Relaxed structures: I41md TaAs(001) on Fm-3m CaF2(111)

8 cells of TaAs(001) on 7 of CaF2(111), with [100] along [1-21]; the film is strained by −2.3% and −3.3% in the plane and +2.7% along its normal. The learned potential PET-MAD placed the film on the substrate, for up to three pairs of terminations. DFT then relaxed up to 6 Å on each side of the interface, with the rest of the substrate held and the rest of the film rigid, and the same atoms of each slab alone.

The interface (32 As, 42 Ca, 84 F and 32 Ta atoms), relaxed in r2SCAN+rVV10:
190
Lattice="0 6.6465 0 -13.4308 -3.3233 0 0 0 43.2" pbc="T T F"
F -13.427 -3.321 6.95
F -11.508 0.002 6.95
F -7.67 0.002 6.95
F -3.833 0.002 6.95
F -9.589 3.325 6.95
F -5.752 3.325 6.95
F -1.914 3.325 6.95
Ca -11.51 -2.217 7.759
Ca -13.429 1.106 7.759
Ca -9.591 1.106 7.759
Ca -5.754 1.106 7.759
Ca -1.917 1.106 7.759
Ca -7.673 4.429 7.759
Ca -3.835 4.429 7.759
F -13.426 -1.108 8.55
F -9.589 -1.108 8.55
F -5.752 -1.108 8.55
F -11.508 2.216 8.55
F -7.67 2.216 8.55
F -3.833 2.216 8.55
F -1.914 5.539 8.55
F -11.512 -2.216 10.092
F -9.593 1.107 10.092
F -5.756 1.107 10.092
F -1.918 1.107 10.092
F -7.674 4.431 10.092
F -3.837 4.431 10.092
F 0 4.43 10.092
Ca -9.597 -1.108 10.876
Ca -5.76 -1.108 10.876
Ca -11.516 2.215 10.876
Ca -7.678 2.215 10.876
Ca -3.841 2.215 10.876
Ca -0.004 2.215 10.876
Ca -1.922 5.538 10.876
F -11.512 -0.002 11.664
F -7.675 -0.002 11.664
F -3.837 -0.002 11.664
F -9.593 3.322 11.664
F -5.756 3.322 11.664
F -1.919 3.322 11.664
F 0 6.645 11.664
F -9.593 -1.108 13.236
F -5.756 -1.108 13.236
F -11.512 2.216 13.236
F -7.675 2.216 13.236
F -3.837 2.216 13.236
F 0 2.215 13.236
F -1.919 5.539 13.236
Ca -11.512 0 14.019
Ca -7.675 0 14.019
Ca -3.837 0 14.019
Ca 0 0 14.019
Ca -9.593 3.323 14.019
Ca -5.756 3.323 14.019
Ca -1.919 3.323 14.019
F -11.512 -2.216 14.802
F -9.593 1.108 14.802
F -5.756 1.108 14.802
F -1.919 1.108 14.802
F -7.675 4.431 14.802
F -3.837 4.431 14.802
F 0 4.431 14.802
F -11.512 0 16.369
F -7.675 0 16.369
F -3.837 0 16.369
F 0 0 16.369
F -9.593 3.323 16.369
F -5.756 3.323 16.369
F -1.919 3.323 16.369
Ca -11.512 -2.216 17.152
Ca -9.593 1.108 17.152
Ca -5.756 1.108 17.152
Ca -1.919 1.108 17.152
Ca -7.675 4.431 17.152
Ca -3.837 4.431 17.152
Ca 0 4.431 17.152
F -9.593 -1.108 17.935
F -5.756 -1.108 17.935
F -11.512 2.216 17.935
F -7.675 2.216 17.935
F -3.837 2.216 17.935
F 0 2.215 17.935
F -1.919 5.539 17.935
F -11.511 -2.222 19.5
F -9.604 1.119 19.495
F -5.756 1.132 19.511
F -1.909 1.119 19.495
F -7.664 4.419 19.496
F -3.848 4.419 19.497
F -0.001 4.425 19.5
Ca -9.602 -1.117 20.264
Ca -5.756 -1.093 20.284
Ca -11.499 2.217 20.286
Ca -7.68 2.221 20.278
Ca -3.832 2.221 20.279
Ca -0.014 2.216 20.287
Ca -1.91 5.529 20.264
F -7.717 0 21.009
F -3.795 -0.001 21.009
F -13.421 3.315 21.05
F -11.524 -0.008 21.051
F -9.572 3.33 21.089
F -5.756 3.344 21.133
F -1.94 3.331 21.091
F -9.607 -1.083 22.612
F -5.756 -0.874 22.577
F -7.671 2.142 22.65
F -3.841 2.14 22.649
F -11.494 2.2 22.632
F -0.021 2.198 22.635
F -1.905 5.564 22.613
Ca -11.535 -0.048 23.384
Ca -7.725 -0.018 23.363
Ca -3.787 -0.02 23.363
Ca -13.408 3.275 23.387
Ca -5.756 3.173 23.456
Ca -9.545 3.341 23.486
Ca -1.967 3.341 23.488
F -7.478 4.466 23.996
F -4.033 4.463 23.996
F -11.52 -2.208 24.202
F -13.421 1.113 24.2
F -9.711 1.181 24.321
F -1.81 1.184 24.329
F -5.753 1.147 24.527
Ta -7.653 4.575 26.174
Ta -3.858 4.58 26.176
Ta -10.696 -2.074 26.29
Ta -10.755 1.247 26.341
Ta -0.748 1.243 26.343
Ta -0.807 4.578 26.288
Ta -7.362 1.241 26.401
Ta -4.143 1.239 26.4
As -5.752 3.057 27.111
As -5.753 -0.556 27.15
As -12.475 -0.409 27.161
As -12.46 2.913 27.168
As -9.109 -0.38 27.29
As -2.398 -0.381 27.292
As -9.106 2.879 27.276
As -2.398 2.882 27.269
Ta -10.807 -0.402 29.191
Ta -7.405 -0.412 29.179
Ta -4.101 -0.411 29.18
Ta -10.801 2.904 29.192
Ta -7.405 2.912 29.17
Ta -4.1 2.912 29.166
Ta -0.705 2.904 29.188
Ta -0.698 6.244 29.192
As -12.46 -2.072 30.228
As -9.107 -2.074 30.221
As -12.477 1.249 30.228
As -9.101 1.251 30.234
As -5.753 1.254 30.225
As -2.405 1.251 30.233
As -5.752 4.57 30.233
As -2.398 4.572 30.221
Ta -12.468 -0.411 32.207
Ta -9.11 -0.411 32.207
Ta -5.752 -0.411 32.207
Ta -2.395 -0.411 32.207
Ta -12.468 2.913 32.207
Ta -9.11 2.912 32.207
Ta -5.752 2.912 32.207
Ta -2.395 2.913 32.207
As -10.789 -2.073 33.234
As -10.789 1.25 33.234
As -7.431 1.25 33.234
As -4.074 1.25 33.234
As -0.716 1.25 33.234
As -7.431 4.573 33.234
As -4.074 4.573 33.234
As -0.716 4.573 33.234
Ta -12.466 -2.082 35.246
Ta -9.108 -2.082 35.246
Ta -12.466 1.241 35.246
Ta -9.108 1.241 35.246
Ta -5.751 1.241 35.246
Ta -2.393 1.241 35.246
Ta -5.751 4.565 35.246
Ta -2.393 4.565 35.246
As -10.791 -0.419 36.247
As -7.434 -0.419 36.247
As -4.076 -0.419 36.247
As -10.791 2.905 36.247
As -7.434 2.905 36.247
As -4.076 2.905 36.247
As -0.718 2.905 36.247
As -0.718 6.228 36.247

The strained slab of I41md TaAs(001) alone (32 As and 32 Ta atoms), relaxed in r2SCAN+rVV10:
64
Lattice="0 6.6465 0 -13.4308 -3.3233 0 0 0 23.04" pbc="T T F"
Ta -10.785 -2.07 6.456
Ta -10.785 1.253 6.456
Ta -7.428 1.253 6.456
Ta -4.07 1.253 6.456
Ta -0.712 1.253 6.456
Ta -7.428 4.576 6.456
Ta -4.07 4.576 6.456
Ta -0.712 4.576 6.456
As -12.464 -0.409 7.369
As -9.106 -0.409 7.369
As -5.749 -0.409 7.369
As -2.391 -0.409 7.369
As -12.464 2.914 7.369
As -9.106 2.914 7.369
As -5.749 2.914 7.369
As -2.391 2.914 7.369
Ta -10.785 -0.409 9.347
Ta -7.428 -0.409 9.347
Ta -4.07 -0.409 9.347
Ta -10.785 2.914 9.347
Ta -7.428 2.914 9.347
Ta -4.07 2.914 9.347
Ta -0.712 2.914 9.347
Ta -0.712 6.238 9.347
As -12.464 -2.071 10.389
As -9.106 -2.071 10.389
As -12.464 1.253 10.389
As -9.106 1.253 10.389
As -5.749 1.253 10.389
As -2.391 1.253 10.389
As -5.749 4.576 10.389
As -2.391 4.576 10.389
Ta -12.463 -0.409 12.365
Ta -9.106 -0.409 12.365
Ta -5.748 -0.409 12.365
Ta -2.39 -0.409 12.365
Ta -12.463 2.915 12.365
Ta -9.106 2.915 12.365
Ta -5.748 2.915 12.365
Ta -2.39 2.915 12.365
As -10.784 -2.071 13.392
As -10.784 1.252 13.392
As -7.427 1.252 13.392
As -4.069 1.252 13.392
As -0.711 1.252 13.392
As -7.427 4.575 13.392
As -4.069 4.575 13.392
As -0.711 4.575 13.392
Ta -12.462 -2.08 15.404
Ta -9.104 -2.08 15.404
Ta -12.462 1.243 15.404
Ta -9.104 1.244 15.404
Ta -5.746 1.244 15.404
Ta -2.388 1.244 15.404
Ta -5.746 4.567 15.404
Ta -2.388 4.567 15.404
As -10.787 -0.417 16.405
As -7.429 -0.417 16.405
As -4.071 -0.417 16.405
As -10.787 2.907 16.405
As -7.429 2.907 16.405
As -4.071 2.907 16.405
As -0.714 2.907 16.405
As -0.714 6.23 16.405
